Relaxed structures from a DFT study of the gas-phase reaction MoOCl4 + Si(OOH)(OSiH3)3 → Mo(OOSi(OSiH3)3)(OH)Cl4; second reactant: a molecular model of a hydroperoxide, surface modeled: silica

They can include metastable forms and fragments. Learned potentials proposed many of the starting structures.

A free molecule (4 Cl, 10 H, 1 Mo, 6 O and 4 Si atoms, singlet), relaxed in ωB97X-D3(BJ):
25
pbc="F F F"
Mo -1.576 -2.345 -1.245
Cl -0.393 -1.747 -3.1
Cl 0.129 -3.789 -0.75
Cl -2.751 -4.181 -1.856
Cl -3.307 -1.121 -2.104
O -2.168 -2.251 0.449
H -1.812 -1.547 1.051
O -0.575 -0.789 -0.617
O -0.665 -0.37 0.722
Si 0.389 0.967 0.789
O 1.865 0.471 0.392
Si 2.575 -0.156 -0.969
H 1.996 0.495 -2.168
H 4.024 0.14 -0.875
H 2.351 -1.619 -1.013
O -0.168 2.09 -0.208
Si -1.279 2.258 -1.422
H -0.844 1.494 -2.614
H -1.358 3.703 -1.738
H -2.594 1.766 -0.946
O 0.318 1.418 2.325
Si 1.262 1.301 3.677
H 2.518 2.063 3.475
H 0.489 1.873 4.803
H 1.573 -0.125 3.941
